Relaxed structures from a DFT study of interstitial Cu at the I3 (T2) stacking fault on (0001) in Ge (P63/mmc)

They can include metastable forms, forms that only their symmetry keeps from distorting, and reference structures, such as a clean host or a free molecule. Many lattices were held, and may come from another functional. Learned potentials proposed many of the starting structures, and made any amorphous part.

A periodic cell with the fault and a point defect at one site (1 Cu and 192 Ge atoms, charge +1), relaxed in r2SCAN:
193
Lattice="11.9986 -6.9274 0 0 13.8548 0 0 0 26.3789" pbc="T T T"
Ge 6 -3.463 0.024
Ge 10.001 -3.463 0.023
Ge 0 0 0.024
Ge 4 0.001 0.023
Ge 8 0.001 0.023
Ge 1.999 3.465 0.024
Ge 6 3.466 0.023
Ge 10.002 3.465 0.024
Ge 0.002 6.928 0.024
Ge 4 6.93 0.024
Ge 8.001 6.93 0.023
Ge 1.999 10.392 0.024
Ge 6 -3.463 2.492
Ge 10.001 -3.463 2.493
Ge 0 0 2.493
Ge 4 0.001 2.493
Ge 8.001 0.001 2.493
Ge 1.999 3.465 2.493
Ge 6.001 3.466 2.493
Ge 10.002 3.465 2.493
Ge 0.002 6.928 2.493
Ge 4 6.93 2.493
Ge 8.001 6.93 2.493
Ge 2 10.392 2.493
Ge 10 -5.772 3.321
Ge 3.999 -2.31 3.318
Ge 8 -2.31 3.318
Ge 1.998 1.155 3.318
Ge 6 1.155 3.32
Ge 10.001 1.155 3.317
Ge 0 4.619 3.323
Ge 3.998 4.62 3.317
Ge 8.001 4.62 3.317
Ge 1.999 8.083 3.322
Ge 5.999 8.083 3.319
Ge 0.001 11.547 3.323
Ge 9.999 -5.771 5.791
Ge 7.999 -2.314 5.787
Ge 1.995 1.155 5.787
Ge 5.999 1.154 5.791
Ge 10.002 1.155 5.787
Ge -0.001 4.618 5.793
Ge 3.994 4.622 5.786
Ge 8.003 4.622 5.786
Ge 1.998 8.083 5.792
Ge 5.999 8.083 5.788
Ge 0 11.545 5.794
Ge 3.998 11.541 5.787
Ge 6 -3.464 6.619
Ge 10 -3.463 6.622
Ge -0.001 0 6.621
Ge 3.994 -0.003 6.607
Ge 8.005 -0.003 6.607
Ge 2 3.462 6.619
Ge 6 3.472 6.602
Ge 9.999 3.462 6.619
Ge 0.001 6.927 6.621
Ge 3.999 6.931 6.616
Ge 8 6.931 6.615
Ge 2 10.392 6.622
Ge 9.997 -3.463 9.095
Ge 3.98 -0.012 9.077
Ge 8.015 -0.012 9.078
Ge 1.994 3.464 9.092
Ge 5.997 3.502 9.071
Ge 10 3.464 9.092
Ge 0.002 6.927 9.095
Ge 3.996 6.937 9.086
Ge 7.999 6.937 9.086
Ge 11.993 6.927 9.095
Ge 1.998 10.392 9.095
Ge 5.997 10.387 9.092
Ge 5.997 1.171 9.804
Ge 9.996 -5.771 9.922
Ge 7.993 -2.316 9.922
Ge 11.995 -2.309 9.921
Ge 1.995 1.155 9.92
Ge 9.998 1.155 9.92
Ge 3.988 4.63 9.908
Ge 8.005 4.63 9.907
Ge 11.997 4.618 9.921
Ge 1.997 8.084 9.922
Ge 5.997 8.078 9.922
Ge 4 11.539 9.922
Ge 5.998 1.093 12.232
Ge 7.998 -2.329 12.374
Ge 1.961 1.11 12.375
Ge 10.034 1.11 12.375
Ge 0.007 4.608 12.372
Ge 3.992 4.642 12.356
Ge 8.002 4.642 12.356
Ge 11.988 4.607 12.372
Ge 2.001 8.079 12.374
Ge 5.997 8.073 12.374
Ge 9.994 8.078 12.373
Ge 3.997 11.526 12.374
Ge 3.941 2.325 13.144
Ge 8.054 2.326 13.142
Ge 11.988 -4.624 13.21
Ge 5.996 -1.174 13.198
Ge 9.997 -1.19 13.211
Ge 1.992 5.774 13.209
Ge 5.996 5.764 13.208
Ge 10.001 5.774 13.209
Ge 0.005 9.231 13.21
Ge 3.999 9.221 13.209
Ge 7.994 9.221 13.209
Ge 1.996 12.665 13.211
Cu 6 2.008 14.448
Ge 11.987 -4.624 15.685
Ge 5.996 -1.175 15.697
Ge 9.997 -1.19 15.684
Ge 1.992 5.774 15.686
Ge 5.996 5.763 15.687
Ge 10 5.774 15.686
Ge 0.005 9.231 15.685
Ge 3.999 9.221 15.686
Ge 7.993 9.221 15.686
Ge 1.995 12.665 15.684
Ge 3.94 2.326 15.752
Ge 8.054 2.326 15.753
Ge 7.997 -2.329 16.521
Ge 1.961 1.11 16.52
Ge 10.034 1.109 16.52
Ge 0.007 4.607 16.523
Ge 3.992 4.642 16.539
Ge 8.002 4.642 16.539
Ge 11.987 4.607 16.523
Ge 2 8.078 16.522
Ge 5.997 8.072 16.521
Ge 9.994 8.078 16.522
Ge 3.996 11.526 16.522
Ge 5.998 1.092 16.663
Ge 9.995 -5.771 18.973
Ge 7.993 -2.316 18.973
Ge 11.994 -2.31 18.974
Ge 1.994 1.154 18.975
Ge 9.998 1.154 18.975
Ge 3.987 4.629 18.988
Ge 8.005 4.629 18.988
Ge 11.997 4.617 18.974
Ge 1.997 8.083 18.973
Ge 5.996 8.078 18.973
Ge 4 11.539 18.974
Ge 5.996 1.17 19.091
Ge 9.997 -3.463 19.801
Ge 3.98 -0.012 19.818
Ge 8.014 -0.012 19.818
Ge 1.994 3.463 19.804
Ge 5.997 3.502 19.824
Ge 10 3.463 19.803
Ge 0.001 6.927 19.801
Ge 3.996 6.936 19.81
Ge 7.998 6.936 19.809
Ge 11.992 6.927 19.8
Ge 1.997 10.391 19.801
Ge 5.997 10.386 19.803
Ge 5.999 -3.464 22.276
Ge 9.999 -3.463 22.273
Ge -0.001 0 22.274
Ge 3.994 -0.003 22.289
Ge 8.005 -0.003 22.288
Ge 2 3.462 22.277
Ge 5.999 3.472 22.293
Ge 9.999 3.462 22.276
Ge 0.001 6.927 22.274
Ge 3.999 6.931 22.28
Ge 7.999 6.931 22.28
Ge 1.999 10.391 22.274
Ge 9.999 -5.772 23.104
Ge 7.999 -2.314 23.108
Ge 1.994 1.154 23.109
Ge 5.998 1.154 23.104
Ge 10.002 1.154 23.109
Ge -0.001 4.618 23.102
Ge 3.994 4.622 23.11
Ge 8.003 4.622 23.109
Ge 1.997 8.083 23.104
Ge 5.998 8.083 23.107
Ge -0.001 11.545 23.102
Ge 3.998 11.541 23.108
Ge 10 -5.772 25.574
Ge 3.999 -2.31 25.577
Ge 7.999 -2.31 25.577
Ge 1.998 1.155 25.578
Ge 5.999 1.155 25.575
Ge 10 1.155 25.578
Ge 0 4.619 25.573
Ge 3.997 4.62 25.579
Ge 8.001 4.62 25.578
Ge 1.999 8.083 25.574
Ge 5.999 8.083 25.576
Ge 0 11.547 25.573

A periodic cell with the fault and a point defect at one site (1 Cu and 192 Ge atoms, charge +1), relaxed in r2SCAN:
193
Lattice="11.9986 -6.9274 0 0 13.8548 0 0 0 26.3789" pbc="T T T"
Ge 6 -3.465 0.016
Ge 9.998 -3.464 0.016
Ge 0 -0.001 0.019
Ge 4.001 -0.002 0.016
Ge 8 -0.001 0.017
Ge 2 3.463 0.015
Ge 5.998 3.462 0.016
Ge 9.999 3.462 0.018
Ge 0 6.926 0.016
Ge 3.999 6.927 0.017
Ge 7.998 6.925 0.016
Ge 1.999 10.389 0.017
Ge 6.001 -3.464 2.486
Ge 9.997 -3.461 2.485
Ge 0 0.002 2.491
Ge 4.003 -0.003 2.485
Ge 8 0.001 2.487
Ge 2.002 3.467 2.485
Ge 5.998 3.463 2.486
Ge 10 3.462 2.487
Ge 0 6.927 2.486
Ge 3.999 6.929 2.487
Ge 7.996 6.925 2.485
Ge 1.999 10.389 2.487
Ge 7.997 -2.307 3.314
Ge 2.005 1.156 3.308
Ge 5.999 1.154 3.315
Ge 10 1.153 3.317
Ge -0.001 4.617 3.312
Ge 4 4.62 3.314
Ge 7.998 4.615 3.313
Ge 1.997 8.08 3.317
Ge 5.998 8.081 3.315
Ge 9.993 8.084 3.309
Ge -0.001 11.545 3.315
Ge 3.999 11.542 3.313
Ge 9.98 -5.758 5.779
Ge 7.994 -2.3 5.784
Ge 2.018 1.171 5.778
Ge 6.002 1.157 5.785
Ge 10.002 1.155 5.788
Ge -0.001 4.623 5.781
Ge 4.003 4.627 5.784
Ge 7.998 4.612 5.782
Ge 1.996 8.083 5.788
Ge 5.996 8.085 5.785
Ge 0 11.54 5.788
Ge 4 11.54 5.782
Ge 6.002 -3.462 6.618
Ge 9.996 -3.45 6.61
Ge 0.001 0.022 6.551
Ge 4.006 -0.007 6.609
Ge 8.001 0.007 6.619
Ge 2.003 3.478 6.61
Ge 5.997 3.465 6.618
Ge 9.997 3.464 6.62
Ge 0 6.927 6.623
Ge 3.999 6.934 6.618
Ge 7.993 6.92 6.608
Ge 2.002 10.391 6.62
Ge 11.997 6.874 9.014
Ge 9.984 -3.45 9.082
Ge 4.05 -0.058 9.081
Ge 8.001 0.004 9.09
Ge 10 3.444 9.091
Ge 2.013 3.478 9.081
Ge 5.993 3.454 9.091
Ge -0.001 6.911 9.097
Ge 3.996 6.931 9.09
Ge 7.947 6.869 9.08
Ge 1.999 10.371 9.091
Ge 6.006 10.382 9.091
Ge 7.989 -2.3 9.922
Ge 10.002 1.141 9.929
Ge 2.086 1.156 9.875
Ge 6.005 1.152 9.93
Ge -0.001 4.597 9.932
Ge 4.007 4.628 9.922
Ge 7.998 4.579 9.938
Ge 1.994 8.068 9.929
Ge 5.991 8.08 9.929
Ge 9.91 8.082 9.874
Ge -0.001 11.52 9.922
Ge 3.998 11.506 9.937
Cu 0 1.162 11.151
Ge 7.999 -2.268 12.373
Ge 2.086 1.155 12.434
Ge 6.006 1.159 12.381
Ge 10.004 1.169 12.38
Ge 0 4.643 12.388
Ge 7.991 4.611 12.388
Ge 4 4.659 12.372
Ge 1.996 8.096 12.381
Ge 5.993 8.086 12.381
Ge 9.913 8.082 12.433
Ge 4.009 11.538 12.388
Ge 0 11.567 12.378
Ge 7.949 -4.559 13.229
Ge 5.992 -1.144 13.219
Ge 9.999 -1.134 13.219
Ge 8.002 2.307 13.22
Ge 4.049 2.368 13.229
Ge 1.998 5.793 13.219
Ge 6.005 5.784 13.219
Ge 9.985 5.76 13.228
Ge 3.996 9.234 13.22
Ge 0 9.253 13.212
Ge 2.013 12.688 13.228
Ge 11.997 -4.565 13.298
Ge 7.993 -4.611 15.705
Ge 5.997 -1.155 15.695
Ge 9.996 -1.154 15.694
Ge 4.005 2.316 15.705
Ge 8 2.304 15.695
Ge 2.001 5.773 15.694
Ge 6.001 5.772 15.695
Ge 9.996 5.76 15.703
Ge 0 9.238 15.69
Ge 3.998 9.231 15.695
Ge 2.002 12.687 15.704
Ge -0.001 2.289 15.765
Ge 7.999 -2.302 16.527
Ge 2.019 1.14 16.531
Ge 6.002 1.152 16.524
Ge 10.002 1.155 16.521
Ge 0 4.625 16.523
Ge 4.001 4.625 16.527
Ge 7.995 4.611 16.525
Ge 1.997 8.082 16.521
Ge 5.997 8.08 16.524
Ge 9.981 8.067 16.532
Ge 0 11.541 16.528
Ge 4.005 11.538 16.525
Ge 7.997 -2.308 18.978
Ge 11.997 -2.312 18.976
Ge 2.004 1.15 18.983
Ge 5.998 1.152 18.975
Ge 9.999 1.153 18.972
Ge 3.999 4.619 18.977
Ge 7.997 4.614 18.976
Ge 1.997 8.08 18.972
Ge 5.998 8.08 18.975
Ge 9.992 8.077 18.983
Ge -0.001 11.543 18.978
Ge 3.999 11.541 18.976
Ge 9.997 -3.465 19.799
Ge 4.004 -0.006 19.803
Ge 8 0.002 19.799
Ge 2.001 3.463 19.798
Ge 5.998 3.461 19.8
Ge 9.998 3.462 19.799
Ge 0 6.927 19.798
Ge 3.998 6.929 19.799
Ge 7.994 6.922 19.804
Ge 2 10.389 19.799
Ge 6 10.389 19.8
Ge 0 13.853 19.799
Ge 6 -3.465 22.272
Ge 9.999 -3.465 22.271
Ge 0 -0.001 22.272
Ge 4.001 -0.003 22.274
Ge 8 0 22.271
Ge 2 3.462 22.271
Ge 5.999 3.462 22.272
Ge 10 3.462 22.271
Ge 0 6.925 22.271
Ge 3.999 6.927 22.27
Ge 7.998 6.924 22.274
Ge 2 10.389 22.271
Ge 7.999 -2.31 23.098
Ge 2 1.152 23.099
Ge 5.999 1.153 23.099
Ge 9.999 1.153 23.098
Ge -0.001 4.616 23.098
Ge 3.999 4.617 23.098
Ge 7.998 4.615 23.1
Ge 1.999 8.08 23.098
Ge 5.998 8.08 23.099
Ge 9.998 8.08 23.099
Ge -0.001 11.544 23.099
Ge 3.999 11.542 23.1
Ge 7.998 -2.31 25.568
Ge 1.999 1.153 25.569
Ge 5.999 1.153 25.569
Ge 9.998 1.153 25.568
Ge -0.001 4.616 25.568
Ge 3.999 4.618 25.567
Ge 7.998 4.615 25.569
Ge 1.998 8.08 25.568
Ge 5.998 8.08 25.569
Ge 9.998 8.08 25.57
Ge -0.001 11.544 25.569
Ge 3.999 11.542 25.569

A periodic cell with the fault and a point defect at one site (1 Cu and 192 Ge atoms, charge +1), relaxed in r2SCAN:
193
Lattice="11.9986 -6.9274 0 0 13.8548 0 0 0 26.3789" pbc="T T T"
Ge 6.006 -3.464 0.031
Ge 9.991 -3.467 0.03
Ge 10.006 3.461 0.03
Ge 0.002 6.935 0.031
Ge 8 6.936 0.03
Ge 1.992 10.388 0.03
Ge 4.003 -0.097 0.05
Ge 8.052 -0.027 0.066
Ge 1.917 3.515 0.05
Ge 6.083 3.513 0.051
Ge 11.952 6.901 0.065
Ge 4.002 6.988 0.066
Ge 5.999 -3.463 2.502
Ge 9.998 -3.462 2.501
Ge 4 -0.013 2.52
Ge 8.004 -0.002 2.528
Ge 1.988 3.471 2.52
Ge 6.011 3.471 2.52
Ge 9.999 3.465 2.502
Ge -0.001 6.928 2.502
Ge 3.999 6.933 2.528
Ge 8 6.928 2.501
Ge 11.994 6.926 2.528
Ge 2 10.391 2.501
Ge 9.992 -5.768 3.339
Ge 7.997 -2.316 3.339
Ge 11.986 -2.302 3.345
Ge 1.999 1.155 3.333
Ge 5.998 1.155 3.334
Ge 10.003 1.159 3.339
Ge 3.999 4.618 3.334
Ge 8.01 4.625 3.345
Ge 1.992 8.085 3.34
Ge 6.004 8.085 3.339
Ge 0 11.539 3.339
Ge 3.998 11.533 3.345
Ge 9.996 -5.772 5.809
Ge 7.997 -2.312 5.81
Ge 11.994 -2.308 5.814
Ge 1.999 1.155 5.806
Ge 5.998 1.155 5.807
Ge 9.999 1.156 5.81
Ge 3.998 4.617 5.807
Ge 8.001 4.62 5.814
Ge 1.996 8.082 5.81
Ge 6 8.082 5.809
Ge -0.001 11.543 5.809
Ge 3.998 11.542 5.814
Ge 6 -3.465 6.64
Ge 9.997 -3.464 6.64
Ge -0.001 0 6.633
Ge 4 -0.001 6.635
Ge 7.999 0 6.633
Ge 1.999 3.464 6.635
Ge 6 3.465 6.635
Ge 10 3.464 6.64
Ge -0.001 6.929 6.64
Ge 3.999 6.928 6.633
Ge 7.999 6.929 6.64
Ge 1.999 10.39 6.64
Ge 9.998 -3.464 9.112
Ge 0 -0.001 9.107
Ge 3.999 -0.001 9.108
Ge 7.998 0 9.107
Ge 1.999 3.463 9.108
Ge 5.999 3.463 9.108
Ge 9.999 3.463 9.112
Ge -0.001 6.927 9.112
Ge 3.999 6.926 9.107
Ge 7.999 6.927 9.112
Ge 1.999 10.39 9.112
Ge 5.999 10.39 9.112
Ge 9.999 -5.774 9.933
Ge 7.998 -2.309 9.933
Ge 1.999 1.153 9.931
Ge 5.998 1.153 9.931
Ge 9.997 1.153 9.933
Ge -0.001 4.617 9.933
Ge 3.998 4.617 9.931
Ge 7.998 4.617 9.932
Ge 1.999 8.08 9.933
Ge 5.998 8.08 9.933
Ge -0.001 11.545 9.933
Ge 3.998 11.545 9.932
Ge 10.001 -5.774 12.384
Ge 4.001 -2.309 12.383
Ge 8 -2.309 12.384
Ge 2.001 1.154 12.383
Ge 6 1.154 12.383
Ge 9.999 1.154 12.384
Ge 0.002 4.618 12.383
Ge 4.001 4.617 12.383
Ge 8 4.617 12.383
Ge 2.002 8.081 12.384
Ge 6 8.081 12.384
Ge 0.001 11.546 12.384
Ge 8 -4.619 13.204
Ge 2 -1.155 13.207
Ge 5.999 -1.155 13.207
Ge 10 -1.156 13.207
Ge 0.001 2.308 13.207
Ge 4 2.308 13.207
Ge 7.999 2.308 13.207
Ge 2 5.771 13.207
Ge 5.999 5.771 13.207
Ge 9.998 5.771 13.207
Ge 0 9.235 13.204
Ge 4 9.236 13.207
Ge 8 -4.619 15.679
Ge 2.001 -1.155 15.683
Ge 6 -1.155 15.683
Ge 10 -1.155 15.682
Ge 0.001 2.309 15.683
Ge 4 2.309 15.683
Ge 8 2.309 15.683
Ge 2.001 5.772 15.683
Ge 6 5.772 15.683
Ge 9.999 5.772 15.682
Ge 0.001 9.236 15.679
Ge 4 9.237 15.682
Ge 10 -5.773 16.503
Ge 4.001 -2.309 16.508
Ge 8.001 -2.31 16.503
Ge 2.001 1.155 16.507
Ge 6.001 1.155 16.507
Ge 10.001 1.155 16.503
Ge 0.002 4.618 16.508
Ge 4.001 4.618 16.507
Ge 8 4.618 16.508
Ge 2.001 8.082 16.503
Ge 6.001 8.082 16.503
Ge 0.001 11.545 16.503
Ge 9.997 -5.772 18.953
Ge 3.999 -2.31 18.96
Ge 7.999 -2.311 18.953
Ge 1.999 1.154 18.958
Ge 6 1.154 18.959
Ge 10 1.155 18.953
Ge -0.001 4.618 18.96
Ge 4 4.619 18.958
Ge 8 4.619 18.96
Ge 1.999 8.083 18.953
Ge 6 8.083 18.953
Ge 0 11.544 18.953
Ge 6.002 -3.464 19.78
Ge 9.998 -3.465 19.78
Ge 4 0.001 19.782
Ge 8.003 -0.002 19.775
Ge 2.001 3.464 19.782
Ge 6 3.464 19.783
Ge 10.001 3.463 19.78
Ge 0.001 6.93 19.78
Ge 4 6.931 19.775
Ge 7.999 6.93 19.78
Ge 11.996 6.926 19.775
Ge 1.998 10.391 19.78
Ge 8.012 -0.005 22.247
Ge 4.001 6.943 22.247
Ge 11.988 6.922 22.247
Ge 6.007 -3.465 22.252
Ge 9.994 -3.466 22.252
Ge 4.001 0.002 22.258
Ge 2.002 3.465 22.257
Ge 6 3.465 22.258
Ge 10.006 3.461 22.252
Ge 0.002 6.936 22.252
Ge 7.999 6.936 22.252
Ge 1.995 10.39 22.252
Ge 9.999 -5.772 23.09
Ge 8 -2.308 23.09
Ge 11.994 -2.305 23.064
Ge 1.989 1.149 23.071
Ge 6.011 1.149 23.072
Ge 9.999 1.155 23.091
Ge 4 4.633 23.072
Ge 8.004 4.622 23.064
Ge 2 8.083 23.091
Ge 5.999 8.084 23.091
Ge 0 11.547 23.09
Ge 4 11.541 23.063
Ge 11.946 -2.28 25.526
Ge 1.92 1.109 25.54
Ge 6.083 1.105 25.541
Ge 8.049 4.648 25.526
Ge 3.998 4.717 25.541
Ge 3.998 11.487 25.526
Ge 9.993 -5.768 25.562
Ge 7.998 -2.315 25.562
Ge 10.007 1.16 25.562
Ge 1.993 8.085 25.562
Ge 6.007 8.088 25.562
Ge 0 11.54 25.561
Cu 4.002 2.311 25.995

A periodic cell with the fault and a point defect at one site (1 Cu and 192 Ge atoms, charge +1), relaxed in r2SCAN:
193
Lattice="11.9986 -6.9274 0 0 13.8548 0 0 0 26.3789" pbc="T T T"
Ge 6.01 -3.466 0.024
Ge 9.993 -3.47 0.023
Ge 8.008 -0.004 0.024
Ge 10.008 3.457 0.023
Ge 0.005 6.937 0.023
Ge 4.002 6.936 0.024
Ge 7.999 6.937 0.023
Ge 11.994 6.924 0.024
Ge 1.992 10.389 0.023
Cu 3.999 2.309 1.239
Ge 6.009 -3.465 2.493
Ge 9.993 -3.47 2.492
Ge 4.002 -0.003 2.522
Ge 8.007 -0.003 2.493
Ge 1.998 3.467 2.522
Ge 6.004 3.466 2.522
Ge 10.007 3.458 2.493
Ge 0.004 6.937 2.493
Ge 4.001 6.936 2.493
Ge 7.998 6.937 2.493
Ge 11.994 6.925 2.493
Ge 1.992 10.389 2.493
Ge 10 -5.775 3.335
Ge 8.001 -2.307 3.334
Ge 11.975 -2.296 3.331
Ge 9.999 1.153 3.334
Ge 8.022 4.632 3.331
Ge 11.997 4.62 3.335
Ge 2.002 8.083 3.334
Ge 5.998 8.084 3.334
Ge 3.999 11.52 3.331
Ge 1.983 1.145 3.362
Ge 6.018 1.145 3.362
Ge 4 4.64 3.362
Ge 9.998 -5.773 5.804
Ge 3.999 -2.306 5.806
Ge 7.999 -2.308 5.804
Ge 1.997 1.154 5.831
Ge 6.001 1.154 5.832
Ge 9.999 1.154 5.804
Ge 0.002 4.617 5.806
Ge 3.999 4.62 5.831
Ge 7.996 4.617 5.806
Ge 2 8.083 5.804
Ge 5.998 8.083 5.804
Ge -0.001 11.546 5.805
Ge 6.001 -3.462 6.633
Ge 9.999 -3.464 6.633
Ge 4 -0.001 6.646
Ge 8.006 -0.002 6.642
Ge 1.999 3.466 6.646
Ge 6.002 3.466 6.647
Ge 10 3.463 6.633
Ge 0.002 6.929 6.633
Ge 4 6.935 6.642
Ge 7.999 6.929 6.633
Ge 11.993 6.925 6.642
Ge 1.999 10.392 6.634
Ge 5.998 -3.463 9.108
Ge 9.999 -3.464 9.108
Ge 3.999 -0.002 9.118
Ge 8 -0.001 9.114
Ge 1.997 3.465 9.118
Ge 6 3.464 9.118
Ge 9.997 3.464 9.107
Ge 0 6.927 9.107
Ge 3.999 6.93 9.114
Ge 7.998 6.927 9.108
Ge 11.995 6.926 9.114
Ge 1.999 10.392 9.108
Ge 7.998 -2.311 9.933
Ge 11.995 -2.308 9.936
Ge 1.996 1.153 9.936
Ge 5.999 1.153 9.937
Ge 9.999 1.155 9.933
Ge 3.998 4.62 9.937
Ge 7.999 4.619 9.936
Ge 11.996 4.616 9.933
Ge 1.997 8.083 9.933
Ge 5.999 8.082 9.933
Ge 9.995 8.082 9.933
Ge 3.998 11.543 9.936
Ge 9.998 -5.772 12.385
Ge 3.999 -2.31 12.387
Ge 7.999 -2.31 12.385
Ge 1.999 1.154 12.387
Ge 6 1.154 12.388
Ge 10 1.155 12.385
Ge -0.001 4.619 12.387
Ge 3.999 4.619 12.388
Ge 8 4.619 12.387
Ge 1.999 8.083 12.385
Ge 6 8.083 12.385
Ge 0 11.545 12.385
Ge 7.998 -4.619 13.209
Ge 11.997 -4.619 13.209
Ge 5.999 -1.156 13.209
Ge 9.997 -1.155 13.209
Ge 3.999 2.309 13.21
Ge 7.999 2.309 13.209
Ge 1.998 5.773 13.209
Ge 5.999 5.773 13.209
Ge 9.999 5.773 13.209
Ge -0.001 9.236 13.21
Ge 3.998 9.235 13.209
Ge 1.999 12.699 13.209
Ge 7.999 -4.619 15.684
Ge 11.997 -4.619 15.685
Ge 5.999 -1.156 15.685
Ge 9.997 -1.155 15.685
Ge 3.999 2.308 15.685
Ge 8 2.308 15.685
Ge 1.999 5.772 15.685
Ge 6 5.773 15.685
Ge 10 5.772 15.685
Ge 0 9.236 15.685
Ge 3.999 9.234 15.685
Ge 1.999 12.698 15.685
Ge 9.999 -5.773 16.509
Ge 8 -2.311 16.509
Ge 2 1.154 16.507
Ge 6 1.154 16.507
Ge 10 1.154 16.509
Ge -0.001 4.618 16.507
Ge 4 4.618 16.507
Ge 8.001 4.618 16.507
Ge 2 8.082 16.509
Ge 6 8.082 16.509
Ge 0.001 11.544 16.509
Ge 4 11.544 16.507
Ge 8 -2.312 18.961
Ge 11.997 -2.31 18.958
Ge 1.998 1.152 18.958
Ge 6.001 1.152 18.958
Ge 10.001 1.153 18.961
Ge 3.999 4.618 18.958
Ge 8.001 4.618 18.958
Ge 1.999 8.081 18.961
Ge 6.001 8.081 18.961
Ge 9.997 8.081 18.96
Ge 0 11.542 18.961
Ge 4 11.541 18.958
Ge 6 -3.464 19.786
Ge 10 -3.465 19.786
Ge 4 -0.003 19.777
Ge 8.002 -0.002 19.78
Ge 1.999 3.463 19.777
Ge 6.002 3.463 19.777
Ge 9.999 3.462 19.786
Ge 0.001 6.926 19.786
Ge 4.001 6.929 19.78
Ge 8 6.926 19.786
Ge 2.001 10.39 19.786
Ge -0.001 13.852 19.78
Ge 4.002 -0.002 22.248
Ge 2 3.464 22.248
Ge 6.003 3.464 22.248
Ge 6.003 -3.464 22.261
Ge 10.001 -3.465 22.26
Ge 8.007 -0.004 22.252
Ge 10.002 3.462 22.261
Ge 0.003 6.928 22.261
Ge 4.002 6.934 22.252
Ge 8.001 6.928 22.261
Ge 11.995 6.923 22.252
Ge 2.001 10.391 22.261
Ge 10 -5.774 23.09
Ge 4.001 -2.307 23.088
Ge 8.001 -2.309 23.09
Ge 1.999 1.153 23.063
Ge 6.002 1.153 23.063
Ge 10 1.153 23.09
Ge 0.004 4.616 23.088
Ge 4.001 4.619 23.063
Ge 7.998 4.616 23.088
Ge 2.002 8.081 23.09
Ge 6 8.081 23.09
Ge 0.001 11.545 23.09
Ge 1.983 1.144 25.532
Ge 6.019 1.143 25.533
Ge 4 4.64 25.532
Ge 8.001 -2.308 25.56
Ge 11.974 -2.295 25.562
Ge 10 1.152 25.56
Ge 8.024 4.632 25.563
Ge 2.003 8.082 25.56
Ge 5.999 8.083 25.56
Ge 10.001 8.079 25.56
Ge -0.001 11.547 25.56
Ge 4 11.516 25.563
Ge 4.002 -0.007 26.371
Ge 1.995 3.468 26.371
Ge 6.006 3.467 26.372
